Relaxed structures: amorphous Sn57Ga32Si11 oxide

A learned potential made each cell by melting and quenching, and DFT then relaxed it at 0 K.

A cell of the glass, with its volume free (Ga12O66Si4Sn20), relaxed in r2SCAN+rVV10:
102
Lattice="10.782 0 0 0 10.782 0 0 0 10.782" pbc="T T T"
O 8.158 8.434 0.028
Ga 5.304 5.574 0.248
O 3.739 0.923 0.405
Si 8.588 6.863 0.397
Sn 9.871 1.787 0.71
Sn 6.315 8.72 0.823
O 6.653 1.4 0.894
Sn 5.057 2.517 0.878
O 0.872 4.901 0.866
O 6.819 6.785 1.055
O 6.252 4.27 1.336
O 10.386 9.542 1.337
Ga 8.061 4.692 1.766
O 4.308 5.93 1.787
O 9.223 6.239 1.844
O 9.172 3.236 2.003
O 4.611 8.829 2.035
O 0.591 1.702 2.141
O 3.581 3.016 2.087
O 1.465 7.731 2.141
Sn 2.621 1.256 2.294
Si 0.756 9.233 2.392
O 7.067 9.666 2.412
Sn 0.47 5.85 2.521
O 2.06 10.167 2.463
O 8.911 0.851 2.914
Sn 3.464 7.405 3.006
O 4.441 0.725 3.232
Sn 5.493 4.941 3.289
O 6.022 2.81 3.404
O 2.32 5.771 3.441
Ga 5.457 10.023 3.364
Sn 10.205 2.444 3.647
O 7.525 5.098 3.586
Ga 7.418 1.739 3.792
O 0.465 4.121 3.753
Sn 8.684 9.73 3.794
O 10.705 9.212 3.854
O 10.409 6.659 4.125
O 5.114 6.776 4.079
O 2.579 2.194 4.287
O 7.81 7.942 4.334
Ga 4.533 2.167 4.481
O 7.017 0.096 4.608
Sn 2.294 4.267 4.74
O 2.582 8.224 4.749
O 4.313 4.141 4.752
O 8.611 2.438 5.036
Sn 8.598 6.173 5.017
O 5.126 9.295 5.031
O 0.106 1.283 5.052
Ga 6.12 7.759 5.441
Sn 0.777 7.656 5.473
O 2.984 0.125 5.854
O 9.235 10.161 5.888
Ga 1.709 1.332 5.964
O 5.582 1.799 6.015
O 9.449 4.766 6.028
O 1.488 5.803 6.081
O 6.862 6.193 6.216
O 1.711 3.209 6.403
O 9.668 7.649 6.372
Sn 3.606 9.177 6.458
Ga 6.444 10.747 6.455
Sn 9.48 1.313 6.603
O 4.606 7.42 6.784
O 7.212 8.921 6.778
Si 8.842 8.956 6.991
Sn 0.32 4.487 7.108
O 1.573 8.586 7.172
O 0.5 0.742 7.4
Ga 5.713 2.807 7.511
O 5.011 10.357 7.518
O 4.334 4.126 7.568
O 7.705 0.954 7.661
Sn 5.476 5.85 7.681
O 9.842 2.945 7.781
O 6.863 4.2 8.01
O 9.314 9.279 8.456
O 10.077 5.486 8.564
O 2.865 1.649 8.697
O 1.659 4.531 8.793
Si 1.772 8.742 8.821
O 3.242 9.389 8.829
Sn 8.616 4.142 8.898
Ga 3.171 3.521 8.975
Ga 1.108 0.953 9.083
O 5.611 1.813 9.111
Sn 4.285 0.218 9.319
O 5.454 6.543 9.5
O 1.901 7.324 9.529
O 0.865 9.86 9.615
Sn 7.331 0.903 9.814
Sn 0.7 5.875 9.985
O 5.983 10.035 10.104
O 8.417 2.652 10.166
O 0.558 2.151 10.268
O 4.363 3.95 10.343
Ga 9.852 9.255 10.284
O 9.069 0.223 10.51
O 8.285 5.331 10.524
O 10.119 7.273 10.51

A cell of the glass, with its volume free (Ga10O63Si4Sn20), relaxed in r2SCAN+rVV10:
97
Lattice="10.5665 0 0 0 10.5665 0 0 0 10.5665" pbc="T T T"
Sn 5.338 2.027 0.006
O 6.124 0.157 0.168
Ga 8.457 2.249 0.296
Sn 0.621 6.341 0.315
O 8.782 9.685 0.381
O 4.318 3.845 0.54
O 1.811 4.536 0.61
O 3.385 9.06 0.554
O 9.405 6.55 1.122
Sn 5.2 9.207 1.178
O 8.822 3.93 1.529
O 6.861 5.784 1.49
Si 8.421 5.503 1.809
O 8.52 1.377 1.984
O 5.412 2.215 2.009
O 6.896 8.663 2.1
O 1.314 7.045 2.2
O 0.044 9.887 2.183
O 4.587 7.496 2.346
Sn 3.781 3.417 2.407
Sn 8.531 9.877 2.37
O 2.221 2.218 2.524
Ga 2.98 6.843 2.9
O 4.787 10.402 2.941
O 0.308 4.327 3.055
Sn 6.337 6.885 3.057
Sn 9.384 2.894 3.191
O 3.352 5.109 3.324
O 8.357 5.834 3.521
O 9.117 8.278 3.546
Sn 0.552 8.485 3.537
Sn 5.94 1.457 3.786
O 0.098 1.443 3.948
O 7.399 2.845 3.892
Si 1.738 1.861 4.011
O 7.415 10.562 3.988
O 2.529 8.321 4.113
O 5.846 5.293 4.242
O 4.478 2.909 4.296
Ga 3.637 9.875 4.253
O 2.52 0.659 4.72
O 7.006 7.728 4.749
Sn 0.612 4.945 4.914
O 10.494 6.898 4.942
Si 8.702 7.244 4.892
O 1.704 3.125 5.068
O 9.411 3.692 5.101
Sn 7.497 4.424 5.125
O 0.38 9.597 5.391
Sn 4.306 4.691 5.481
O 4.634 9.014 5.538
Ga 10.153 0.67 5.574
O 2.597 5.943 5.563
O 5.651 0.87 5.754
Sn 6.945 9.652 5.78
O 8.436 5.954 6.047
O 8.723 8.474 6.08
O 8.444 0.658 6.315
Sn 3.4 7.677 6.404
O 6.098 3.885 6.475
O 4.973 6.409 6.603
O 3.496 3.389 6.855
O 0.581 4.633 6.95
O 0.209 1.674 7.036
Ga 4.568 1.813 6.959
Ga 1.593 3.02 7.023
Sn 10.389 8.626 7.169
O 1.81 8.428 7.439
O 3.27 0.764 7.744
O 6.681 9.037 7.686
Ga 9.036 1.638 7.826
O 8.471 3.473 7.857
Sn 9.414 5.307 7.888
O 10.078 7.072 8.29
O 4.122 8.192 8.292
Sn 5.835 7.113 8.425
O 5.453 2.3 8.537
Sn 6.533 4.009 8.512
O 7.444 5.827 8.531
O 9.608 9.895 8.532
O 1.883 2.677 8.925
O 4.955 5.311 9.048
Si 2.598 1.174 9.15
O 7.951 1.171 9.235
Sn 2.512 8.563 9.442
Sn 7.504 9.766 9.412
O 1.558 10.519 9.47
O 10.294 4.823 9.679
O 2.424 6.534 9.802
Ga 3.42 5.037 10.08
O 6.307 8.194 10.084
Ga 0.716 3.354 10.273
O 0.707 8.311 10.329
O 10.234 1.881 10.435
O 6.958 3.273 10.401
Ga 10.507 10.029 10.351
O 3.514 1.304 10.451

A cell of the glass, with its volume free (Ga12O66Si4Sn20), relaxed in r2SCAN+rVV10:
102
Lattice="10.8864 0 0 0 10.8864 0 0 0 10.8864" pbc="T T T"
O 7.197 4.401 0.545
O 0.362 10.574 0.73
O 3.997 4.97 0.798
Sn 10.673 1.629 0.941
Sn 2.22 9.605 0.865
O 0.069 3.758 1.041
O 6.034 6.991 1.021
Sn 10.263 8.495 1.117
Sn 9.126 4.762 1.181
O 9.572 6.667 1.256
O 3.632 8.066 1.346
O 2.445 3.049 1.353
O 8.783 2.501 1.645
O 8.672 9.65 1.668
Sn 2.513 4.903 2.145
O 2.997 10.829 2.202
O 1.058 8.665 2.322
Sn 5.075 7.378 2.707
O 7.229 0.648 2.803
O 0.751 1.595 2.828
O 5.833 9.242 2.825
O 1.059 6.034 2.885
O 4.828 1.531 3.007
Sn 2.889 1.933 2.994
Si 8.016 2.01 3.061
O 9.04 4.856 3.222
Ga 7.599 9.832 3.163
O 3.419 6.354 3.41
O 7.046 3.162 3.555
Ga 2.007 7.69 3.578
Sn 4.489 10.57 3.63
O 3.174 3.85 3.771
O 5.868 5.849 3.792
Ga 10.338 6.001 3.783
O 9.818 7.766 3.832
O 9.286 1.649 4.029
O 3.574 8.729 4.146
Si 10.866 1.45 4.295
Sn 7.451 4.747 4.652
O 2.949 0.866 4.771
O 7.699 9.04 4.783
O 0.153 10.821 4.841
Sn 4.23 5.162 4.999
Si 8.795 7.898 5.104
O 0.557 2.659 5.174
O 8.185 6.447 5.409
O 1.46 7.733 5.448
O 10.765 5.4 5.513
O 5.014 10.321 5.613
O 5.785 4.146 5.761
O 7.407 0.607 6.038
O 8.522 3.608 6.006
Ga 3.974 8.6 6.09
O 4.583 6.82 6.153
Sn 0.74 9.551 6.161
Ga 10.362 3.644 6.286
O 2.678 4.872 6.347
O 9.821 8.541 6.271
Sn 3.607 0.769 6.672
Sn 1.175 6.169 6.808
O 2.632 9.802 6.754
Ga 8.244 1.922 6.878
Sn 6.564 10.067 7.104
O 4.135 2.738 7.168
O 1.9 1.562 7.511
O 9.975 2.044 7.456
O 7.501 8.169 7.46
Ga 2.412 3.41 7.569
O 5.074 8.765 7.647
Sn 5.756 3.8 7.786
O 0.542 4.324 7.754
Ga 5.866 7.056 7.8
O 6.731 5.464 7.962
O 0.024 10.131 7.991
O 5.118 0.453 8.053
O 7.228 2.554 8.331
O 2.155 7.047 8.322
Sn 9.257 8.765 8.266
Ga 0.308 1.047 8.391
O 10.584 7.186 8.415
O 8.013 10.452 8.566
O 2.466 3.919 9.358
O 5.081 6.76 9.545
Si 0.994 7.137 9.476
O 5.312 3.784 9.788
Sn 0.457 4.014 9.852
Sn 4.873 0.251 10.027
O 0.631 1.978 9.97
O 9.287 4.073 10.012
O 3.525 9.611 10.193
Sn 7.728 2.729 10.3
O 9.159 8.817 10.26
O 0.893 5.849 10.436
O 9.142 1.131 10.46
O 3.541 1.501 10.539
O 0.995 8.359 10.545
O 6.086 9.554 10.537
Ga 3.649 3.31 10.661
Ga 4.817 8.153 10.715
Sn 7.926 10.399 10.681
O 6.573 1.148 10.771
Ga 5.678 5.448 10.821

A cell of the glass, with its volume free (Ga12O66Si3Sn21), relaxed in r2SCAN+rVV10:
102
Lattice="10.8107 0 0 0 10.8107 0 0 0 10.8107" pbc="T T T"
O 3.372 5.291 0.246
O 10.533 1.488 0.365
O 6.403 10.355 0.422
Sn 1.359 9.214 0.527
Sn 3.372 3.287 0.588
Sn 10.685 3.492 0.803
O 3.541 1.239 0.876
O 10.676 7.903 0.929
O 5.278 3.443 1.027
O 0.306 5.435 0.977
Si 6.202 4.747 1.121
Ga 3.867 7.042 1.086
O 3.241 9.152 1.384
Ga 8.773 8.012 1.646
O 1.745 3.199 1.748
O 7.597 4.353 1.81
O 5.512 6.051 1.849
O 8.973 9.853 1.864
O 1.064 10.608 1.98
Sn 9.94 0.805 2.148
O 7.925 1.37 2.296
O 2.492 6.759 2.348
Sn 6.99 10.362 2.298
O 7.015 8.299 2.432
Sn 3.155 0.023 2.475
O 9.928 2.94 2.565
Sn 0.298 6.521 2.722
O 9.1 6.645 2.825
O 5.097 10.669 3.014
Sn 7.868 3.149 3.358
O 2.981 1.607 3.626
Ga 1.899 3.37 3.573
Sn 6.526 6.829 3.644
O 0.574 8.134 3.847
O 3.638 4.098 3.913
O 1.204 5.16 3.939
O 6.101 2.443 4.034
O 10.055 0.531 4.109
Sn 3.135 6.034 4.124
O 4.647 7.337 4.062
O 6.95 5.022 4.394
O 7.276 10.467 4.506
Ga 5.676 0.613 4.628
O 2.352 10.028 4.612
O 1.03 2.391 4.848
Sn 0.159 9.749 4.817
O 8.82 3.3 5.069
Ga 4.854 3.283 5.231
Sn 2.565 1.163 5.602
O 7.018 7.298 5.659
O 5.168 9.637 5.728
O 4.569 1.47 5.775
O 9.167 8.997 5.758
Sn 10.193 2.232 5.892
O 2.741 6.93 5.872
O 4.745 5.034 6.041
Sn 3.411 8.843 6.023
O 10.084 6.396 6.19
Sn 7.098 9.29 6.216
O 0.316 0.415 6.358
Sn 6.782 5.317 6.426
O 2.833 2.849 6.65
O 6.524 3.219 6.614
Si 9.937 7.896 6.732
O 0.602 8.693 6.823
O 2.74 10.516 7.114
O 6.902 0.444 7.211
O 0.145 3.717 7.242
Si 7.264 2.026 7.429
Ga 3.837 6.107 7.36
O 8.914 2.063 7.49
Ga 10.064 5.263 7.619
O 8.196 5.033 7.94
O 3.737 7.984 7.854
O 5.737 6.121 8.032
O 9.085 7.907 8.086
Sn 0.994 10.326 8.123
Sn 1.87 3.218 8.26
O 2.541 5.222 8.337
O 6.735 8.854 8.298
O 0.709 1.442 8.696
O 6.869 2.308 9.023
O 10.739 6.196 9.14
O 4.867 10.506 9.102
O 8.803 0.066 9.414
Ga 9.74 1.616 9.408
Ga 7.675 3.954 9.435
Sn 6.876 10.644 9.365
O 3.476 2.565 9.452
Sn 6.64 7.169 9.473
Ga 3.88 8.852 9.458
O 0.146 9.32 9.645
O 2.452 10.191 9.747
Ga 9.885 7.791 9.751
Ga 3.697 0.803 9.914
O 9.312 3.408 10.022
O 1.253 3.769 10.088
Sn 1.634 5.791 10.134
O 6.686 5.21 10.388
O 2.382 7.638 10.393
O 5.013 7.759 10.491
O 8.239 7.591 10.634

A cell of the glass, with its volume free (Ga10O63Si4Sn20), relaxed in r2SCAN+rVV10:
97
Lattice="10.6174 0 0 0 10.6174 0 0 0 10.6174" pbc="T T T"
O 3.808 1.698 0.115
O 2.157 3.687 0.138
O 8.996 3.283 0.161
O 7.4 5.128 0.177
O 3.595 8.275 0.326
Ga 9.38 1.549 0.634
O 2.317 10.381 0.646
Si 8.882 4.741 0.865
O 10.221 5.54 0.901
O 5.343 10.408 0.901
O 0.561 1.482 1.013
Sn 6.782 3.234 0.979
O 9.398 10.123 1.098
O 6.153 7.504 1.375
O 0.888 8.031 1.421
O 7.75 1.505 1.567
Ga 2.604 7.306 1.575
Ga 7.138 10.387 1.552
Sn 0.679 10.033 1.817
Ga 2.596 4.034 1.907
Sn 3.849 0.615 1.956
O 5.462 4.046 2.15
O 8.335 4.301 2.379
O 3.209 5.713 2.385
O 3.288 2.531 2.85
Si 6.609 7.715 2.898
O 2.068 0.322 3.149
O 5.629 1.332 3.077
O 6.897 9.37 3.131
O 8.087 7.029 3.185
O 1.257 3.933 3.274
O 4.279 9.88 3.544
O 10.505 6.229 3.57
O 2.591 7.921 3.569
O 0.018 9.372 3.611
Sn 5.287 3.15 3.871
O 5.584 7.028 3.937
O 10.479 1.681 3.96
Ga 1.652 2.138 3.973
Sn 8.377 5.114 4.236
Si 0.602 4.996 4.347
Sn 3.727 6.392 4.264
Sn 9.668 7.822 4.458
Ga 2.659 9.581 4.486
Sn 5.753 10.595 4.677
O 7.033 3.775 4.865
O 4.198 4.518 4.896
Sn 10.189 0.184 5.129
O 9.993 4.279 5.115
O 1.831 5.558 5.276
O 8.783 9.42 5.302
O 7.437 0.935 5.384
O 5.084 2.109 5.621
O 8.477 6.613 5.634
O 2.324 2.296 5.771
O 1.413 10.279 5.753
O 3.684 7.182 6.106
O 6.195 9.158 6.124
O 3.839 10.154 6.128
O 0.168 7.655 6.257
Sn 6.969 2.584 6.632
Sn 3.785 3.526 6.667
Ga 7.723 10.165 6.772
Ga 2.535 0.716 6.922
O 9.673 0.655 7.014
Sn 1.808 6.693 7.042
Sn 4.612 8.575 7.285
O 5.664 3.991 7.451
O 8.633 2.921 7.648
Sn 9.156 6.959 7.578
O 6.565 0.874 7.786
O 2.818 4.957 7.793
O 7.883 5.518 7.92
O 8.472 8.903 7.89
O 3.662 2.036 8.05
Si 9.703 1.829 8.166
O 2.771 8.101 8.187
O 0.314 6.176 8.357
O 0.513 2.45 8.631
O 2.031 0.232 8.67
O 5.66 7.387 8.721
Sn 6.297 5.343 8.972
O 4.642 9.829 8.974
Sn 5.142 1.177 9.238
O 9.219 0.865 9.461
O 0.507 8.886 9.61
Ga 3.022 4.981 9.663
Ga 2.41 9.256 9.651
Sn 9.131 9.414 9.73
O 6.34 2.616 9.819
O 8.997 7.37 9.786
Sn 1.839 1.759 10.027
O 4.762 4.995 10.102
Sn 0.265 6.942 10.324
Sn 5.498 8.544 10.448
O 7.263 9.581 10.423
O 2.12 6.297 10.537

A cell of the glass, with its volume free (Ga12O66Si4Sn20), relaxed in r2SCAN+rVV10:
102
Lattice="10.866 0 0 0 10.866 0 0 0 10.866" pbc="T T T"
Sn 9.993 2.336 0.392
O 2.602 1.971 0.495
O 3.547 4.956 0.531
O 0.742 6.16 0.523
Ga 10.754 7.893 0.522
O 1.317 9.053 0.469
O 9.316 4.26 0.739
O 6.613 6.63 0.701
Ga 3.084 8.722 0.74
O 8.382 1.329 1.116
Ga 7.602 4.879 1.12
O 7.693 9.637 1.365
O 3.721 10.355 1.451
O 0.419 2.577 1.848
O 9.485 7.648 1.765
Sn 2.227 5.425 1.935
O 5.756 0.746 1.95
Si 1.969 2.185 2.049
O 2.993 7.343 1.955
Sn 7.068 7.797 2.246
O 10.601 10.414 2.301
O 6.902 3.689 2.39
Ga 7.117 1.914 2.459
O 5.299 8.875 2.639
O 2.736 3.497 2.713
Si 4.84 10.469 2.697
O 8.076 5.873 2.783
Ga 9.854 6.337 2.932
Ga 8.89 10.248 2.873
O 2.256 0.947 3.014
O 0.558 5.446 3.191
O 5.778 6.493 3.444
O 8.112 0.99 3.737
Sn 4.002 7.494 3.7
O 7.952 8.788 3.721
O 3.052 5.734 3.882
Sn 0.909 10.586 3.905
O 2.58 9.051 4.048
O 4.687 0.032 4.235
Sn 6.915 4.901 4.238
O 0.13 1.59 4.565
O 5.521 3.543 4.586
O 9.974 6.903 4.699
O 8.581 3.905 4.773
Sn 3.623 3.957 4.762
O 10.061 9.93 4.851
Sn 9.146 2.067 5.166
O 1.642 3.894 5.28
Sn 0.661 5.656 5.286
O 4.703 8.18 5.444
Sn 8.931 8.466 5.442
Sn 3.586 9.92 5.614
O 1.864 0.082 5.734
O 7.391 6.414 5.807
O 3.449 2.208 5.997
O 1.591 7.205 6.066
Sn 1.375 2.076 6.189
O 4.062 5.171 6.306
O 7.216 9.312 6.274
Ga 6.176 7.702 6.44
O 8.491 0.931 6.689
O 10.342 2.656 6.791
O 10.574 5.25 6.932
Ga 6.93 0.066 7.203
O 4.882 10.615 7.203
O 9.076 7.758 7.328
Ga 4.419 1.64 7.424
O 3.025 8.892 7.369
Sn 8.786 5.713 7.491
O 6.218 1.858 7.623
O 7.478 4.291 7.601
Si 1.986 7.608 7.568
Si 3.532 5.065 7.812
O 10.441 10.257 7.93
O 2.394 3.942 8.013
Sn 9.944 1.321 8.22
O 1.279 1.43 8.156
O 5.799 7.73 8.22
O 2.886 6.477 8.294
Ga 9.154 9.034 8.606
O 0.948 8.137 8.666
O 4.816 4.83 8.795
Sn 4.474 9.065 8.816
O 7.796 10.351 8.881
O 3.77 1.961 9.102
Sn 6.826 3.159 9.061
Ga 2.021 2.731 9.35
O 9.262 6.034 9.41
O 8.68 2.308 9.467
Sn 0.887 9.987 9.549
O 2.957 10.242 9.731
O 0.426 3.465 10.024
O 10.684 0.781 10.164
O 9.877 9.015 10.238
O 5.463 10.174 10.203
Ga 10.489 5.106 10.326
O 4.139 7.779 10.374
O 6.107 1.747 10.45
O 6.535 4.445 10.536
Sn 5.01 5.896 10.481
Sn 4.193 0.855 10.745
Sn 7.281 0.065 10.764
